Relaxed surfaces of AgMg2InS4 (Cm)

Miller indices refer to the conventional cell with roughly a = 14.9 Å, b = 4.1 Å, c = 7.1 Å, beta = 117.6°. A slab's termination, or an adsorbate's site, needn't be the most stable one. Unless it was free, the lattice is the bulk crystal's, which may come from another functional.

A (001) slab (2 Ag, 2 In, 4 Mg and 8 S atoms), relaxed in r2SCAN with the first 6 atoms held:
16
Lattice="4.066 0 0 2.033 7.3982 0 0 0 26.4083" pbc="T T F"
S 4.066 7.132 10.982
S 2.033 3.789 11.514
Ag 4.066 3.253 12.934
Mg 2.033 0.024 13.474
S 4.066 1.094 14.189
S 4.066 5.219 14.676
Mg 4.066 4.274 7.841
S 2.033 5.451 7.873
S 4.066 1.932 8.4
In 2.033 1.99 9.878
Mg 2.033 5.897 10.249
In 2.033 5.019 16.12
Mg 4.066 1.751 16.522
S 2.033 2.89 17.303
S 2.033 6.93 17.735
Ag 4.066 6.527 18.8

A (010) slab (6 Ag, 6 In, 12 Mg and 24 S atoms), relaxed in r2SCAN:
48
Lattice="7.0636 0 0 0.2651 13.1421 0 0 0 24.5651" pbc="T T F"
S 2.779 5.392 6.816
S 7.09 2.556 7.072
S 2.791 12.218 7.063
S 0.295 8.761 7.223
Mg 2.234 3.143 7.517
Mg 2.335 9.98 7.632
In 0.877 6.474 7.745
Ag 0.384 0.239 7.764
Ag 3.631 6.36 9.007
In 3.994 12.826 9.074
Mg 6.103 3.068 9.151
S 3.743 8.901 9.237
Mg 6.091 9.51 9.21
S 6.26 11.938 9.204
S 3.725 2.231 9.252
S 6.192 5.622 9.288
S 0.144 2.443 11.231
S 2.662 5.462 11.209
S 2.725 12.12 11.187
Ag 7.325 13.069 11.208
Mg 2.491 3.018 11.281
S 0.309 8.777 11.274
Mg 2.684 9.607 11.302
In 0.365 6.249 11.402
In 4.029 12.82 13.163
S 3.708 2.206 13.291
Mg 6.083 3.036 13.263
S 3.809 9.014 13.334
Mg 6.155 9.589 13.284
S 6.124 5.549 13.378
Ag 3.66 6.498 13.357
S 6.326 12.033 13.357
S 0.078 2.33 15.329
S 0.326 8.802 15.313
S 2.793 12.193 15.277
Mg 2.426 2.939 15.356
S 2.595 5.367 15.361
Mg 2.703 9.639 15.415
In 0.329 6.255 15.491
Ag 7.295 12.931 15.558
Ag 4.049 6.81 16.801
In 4.541 13.045 16.82
Mg 5.734 3.409 16.933
Mg 5.898 9.714 17.049
S 3.694 2.19 17.343
S 6.19 5.647 17.502
S 3.691 9.127 17.493
S 6.444 11.963 17.749

A (001) slab (2 Ag, 2 In, 4 Mg and 8 S atoms), relaxed in r2SCAN with the first 6 atoms held:
16
Lattice="4.066 0 0 2.033 7.3982 0 0 0 26.4611" pbc="T T F"
Ag 4.066 3.253 11.732
Mg 2.033 0.024 12.272
S 4.066 1.094 12.987
S 4.066 5.219 13.474
In 2.033 5.256 14.95
Mg 4.066 1.712 15.321
S 4.066 0.486 7.373
In 2.033 1.358 8.568
Mg 2.033 5.816 9.036
S 2.033 3.44 9.847
S 4.066 6.662 10.038
S 2.033 2.964 15.999
S 2.033 7.016 16.633
Ag 4.066 5.992 17.822
Mg 2.033 3.643 18.405
S 4.066 4.156 19.405

A (11-1) slab (3 Ag, 3 In, 6 Mg and 12 S atoms), relaxed in r2SCAN with the first 8 atoms held:
24
Lattice="7.6724 0 0 -3.4655 6.9806 0 0 0 22.714" pbc="T T F"
Ag 1.07 1.708 10.724
S 3.152 0.33 10.76
S 5.002 3.914 10.791
In 2.807 5.17 10.85
Mg -0.909 5.284 11.93
S 6.847 0.371 11.955
Mg 4.723 1.708 11.953
S 1.093 3.906 11.99
S -1.216 5.341 7.081
S 3.852 2.101 7.316
Ag -3.067 6.668 7.774
In 1.831 3.184 7.975
Mg 5.589 3.531 8.322
S -0.167 1.969 8.433
S 2.297 5.568 8.442
Mg 0.089 6.852 8.361
S 4.131 2.097 14.269
S -1.54 5.608 14.326
Ag 1.923 3.509 14.396
In 3.934 6.971 14.436
Mg -1.599 3.256 14.997
Mg 0.471 6.817 14.993
S 0.284 2.023 15.647
S 2.364 5.628 15.709

A (100) slab (4 Ag, 4 In, 8 Mg and 16 S atoms), relaxed in r2SCAN with the first 10 atoms held:
32
Lattice="7.0636 0 0 0 8.1321 0 0 0 27.5421" pbc="T T F"
S 2.664 0 12.643
S 2.664 4.066 12.643
S 6.129 2.033 12.826
S 6.129 6.099 12.826
In 0.394 0 13.471
In 0.394 4.066 13.471
Ag 3.68 2.033 13.771
Ag 3.68 6.099 13.771
S 0.329 0 16
S 0.329 4.066 16
Ag 4.993 0 8.331
S 3.806 1.991 9.469
S 3.806 6.141 9.469
S 0.159 0 9.659
S 0.26 4.066 9.745
Mg 2.63 4.066 10.012
Mg 2.542 0 10.115
Mg 6.121 2.091 10.223
Mg 6.121 6.041 10.223
S 3.896 2.03 16.409
S 3.896 6.102 16.409
Mg 2.619 0 16.773
Mg 2.606 4.066 16.772
Mg 6.331 2.055 16.861
Mg 6.331 6.078 16.861
In 3.963 2.078 19.1
In 3.963 6.054 19.1
S 2.589 0 19.348
S 6.344 2.324 19.324
S 2.5 4.066 19.319
S 6.344 5.808 19.324
Ag 6.761 0 19.431

A (11-2) slab (4 Ag, 4 In, 8 Mg and 16 S atoms), relaxed in r2SCAN with the first 13 atoms held:
32
Lattice="7.6724 0 0 -2.3881 9.3862 0 0 0 24.6804" pbc="T T F"
Mg 4.723 3.37 10.409
In 3.885 9.081 10.708
S 6.847 2.132 10.913
S -1.593 7.895 11.125
Mg 2.556 0.206 11.666
Ag 2.147 5.825 11.89
S 2.17 8.338 12.239
S 4.23 4.561 12.441
Mg 5.8 6.286 13.03
In -0.322 2.611 13.328
S 0.252 5.048 13.534
S 1.872 1.425 13.746
Mg 3.633 3.123 14.287
S 0.456 7.398 7.152
Mg 1.396 9.346 8.043
S 3.681 8.641 8.302
In 2.5 6.332 8.387
S 4.627 5.03 8.509
Mg -1.128 6.556 8.917
S 3.239 1.519 9.741
Ag 1.329 2.951 9.815
S 0.803 5.284 9.826
Ag 2.906 8.445 14.647
S 5.604 1.673 14.75
S 5.244 7.529 15.026
Mg -0.505 8.891 15.277
In 0.896 5.583 16.015
S 2.996 4.297 16.34
Ag 6.261 3.086 16.502
S 1.291 7.966 16.46
Mg 4.894 5.752 16.585
S -0.806 4.981 17.736

A (31-3) slab (6 Ag, 6 In, 12 Mg and 24 S atoms), relaxed in r2SCAN with the first 16 atoms held:
48
Lattice="9.5881 0 0 0.6754 9.6617 0 0 0 24.8047" pbc="T T F"
S 6.833 2.908 11.337
Ag 5.167 4.767 11.275
Mg 4.445 8.967 11.33
S 1.064 2.201 11.373
Mg 8.952 4.047 11.369
S 6.047 7.141 11.434
S 2.174 7.911 11.392
In 9.33 0.067 11.493
Ag 7.753 7.153 13.312
S 4.085 0.636 13.429
Mg 6.356 1.691 13.367
S 3.65 4.587 13.411
S 9.42 5.293 13.374
Mg 1.95 6.433 13.407
In 2.328 2.453 13.53
S 8.634 9.527 13.471
S 1.019 2.638 6.732
Ag 0.933 0.306 7.164
S 2.247 7.662 7.156
S 6.548 3.078 7.392
S 6.218 7.04 7.376
Mg 8.84 3.81 7.617
Mg 4.319 8.573 7.701
In 5.214 4.929 8.153
Ag 2.31 2.278 8.807
Mg 1.824 6.616 9.238
S 4.171 0.574 9.33
Mg 6.362 1.589 9.343
S 8.827 9.504 9.294
S 9.167 5.515 9.393
S 3.288 4.646 9.507
In 7.502 7.424 9.496
S 6.095 7.049 15.344
Mg 8.982 4.01 15.389
S 2.28 7.729 15.397
S 6.685 3.011 15.467
Mg 4.381 8.925 15.527
S 1.068 2.266 15.592
In 4.925 4.821 15.586
Ag 10.157 9.642 15.559
In 8.02 7.431 16.813
Mg 6.248 1.219 17.124
Mg 1.917 6.076 17.065
Ag 3.123 2.476 17.192
S 9.211 5.418 17.405
S 4.164 0.32 17.587
S 3.798 4.797 17.728
S 8.778 9.487 17.714
